Relaxed structures: Sr0.5Ca0.5HfO3/SrTiO3 on CaZrO3(001)

Each layer is strained to the substrate's lattice, and an alloy is one ordered cell. In a superlattice, the layers' middles were held while the interfaces relaxed.

A superlattice of the two layers (Ca6Hf11O72Sr18Ti13), relaxed in r2SCAN:
120
Lattice="5.671 0 0 0 5.671 0 0 0 47.3388" pbc="T T T"
Ti 2.79 2.764 0.085
Hf 0.011 5.613 0.079
O 4.111 1.341 0.261
O 4.395 4.054 0.372
Ca 5.642 2.649 1.965
O 2.393 2.817 2
Sr 2.861 5.504 1.996
O 0.373 0.26 2.068
O 4.549 3.951 3.628
O 3.96 1.118 3.834
Hf 2.846 2.832 4.058
Hf 5.664 5.669 4.083
O 1.694 4.517 4.291
O 1.14 1.693 4.49
Sr 2.797 0.183 6.091
O 3.34 2.823 6.091
Ca 0.019 3.025 6.094
O 5.273 5.397 6.103
O 1.137 1.699 7.705
O 1.69 4.524 7.879
Hf 0 0 8.13
Hf 2.836 2.836 8.13
O 3.981 1.147 8.381
O 4.534 3.972 8.554
O 0.397 0.262 10.162
Ca 5.654 2.639 10.162
O 2.331 2.852 10.162
Sr 2.87 5.484 10.162
O 4.534 3.972 11.77
O 3.981 1.147 11.943
Hf 0 0 12.195
Hf 2.836 2.836 12.195
O 1.69 4.524 12.446
O 1.137 1.699 12.619
Sr 2.801 0.187 14.227
O 3.34 2.819 14.227
Ca 0.017 3.032 14.227
O 5.274 5.409 14.227
O 1.136 1.701 15.829
O 1.687 4.528 16.027
Hf 5.667 0.01 16.261
Hf 2.836 2.838 16.262
O 3.97 1.144 16.493
O 4.532 3.976 16.696
O 0.365 0.294 18.299
Ca 5.652 2.664 18.324
O 2.339 2.819 18.298
Sr 2.87 5.502 18.308
O 4.52 3.983 19.933
O 3.953 1.148 20.162
Hf 0.001 0.001 20.328
Hf 2.795 2.835 20.332
O 1.726 4.587 20.489
O 1.082 1.752 20.767
Sr 2.785 0.093 22.403
O 3.231 2.917 22.382
O 5.399 5.428 22.375
Ca 5.587 2.942 22.503
O 1.379 1.536 24.026
Ti 2.698 2.863 24.245
O 1.495 4.285 24.153
Ti 5.509 5.655 24.287
O 4.251 1.349 24.372
O 4.326 4.234 24.53
O 0.25 0.077 26.199
O 2.681 2.761 26.188
Sr 5.593 2.787 26.22
Sr 2.761 5.659 26.224
O 4.291 1.39 28.026
O 4.301 4.271 27.97
Ti 2.694 2.815 28.127
Ti 5.543 5.658 28.101
O 1.461 4.229 28.21
O 1.46 1.434 28.277
O 3.026 2.857 30.043
O 5.541 5.648 30.042
Sr 5.621 2.832 30.061
Sr 2.8 5.657 30.067
O 1.418 1.418 31.864
O 1.418 4.253 31.864
Ti 0 0 31.965
Ti 2.836 2.836 31.965
O 4.253 1.418 32.066
O 4.253 4.253 32.066
O 0.15 0 33.887
Sr 2.83 0 33.887
Sr 0.005 2.835 33.887
O 2.685 2.836 33.887
O 4.253 1.418 35.708
O 4.253 4.253 35.708
Ti 0 0 35.809
Ti 2.836 2.836 35.809
O 1.418 1.418 35.909
O 1.418 4.253 35.909
Sr 2.841 0 37.73
O 5.521 0 37.73
O 2.986 2.835 37.73
Sr 5.666 2.836 37.73
O 1.393 1.496 39.531
O 1.438 4.333 39.544
Ti 2.823 2.695 39.666
Ti 0.006 5.535 39.653
O 4.186 1.41 39.767
O 4.32 4.249 39.776
O 0.192 0.087 41.571
Sr 0.006 2.712 41.564
O 2.642 2.885 41.578
Sr 2.821 5.55 41.56
O 4.28 4.278 43.321
O 4.224 1.447 43.363
Ti 2.84 2.696 43.523
Ti 5.654 5.522 43.475
O 1.393 4.294 43.622
O 1.442 1.461 43.658
Sr 5.647 2.784 45.381
O 3.089 2.901 45.435
Sr 2.828 5.618 45.371
O 5.406 5.667 45.386
O 1.357 1.568 47.123
O 1.612 4.355 47.227
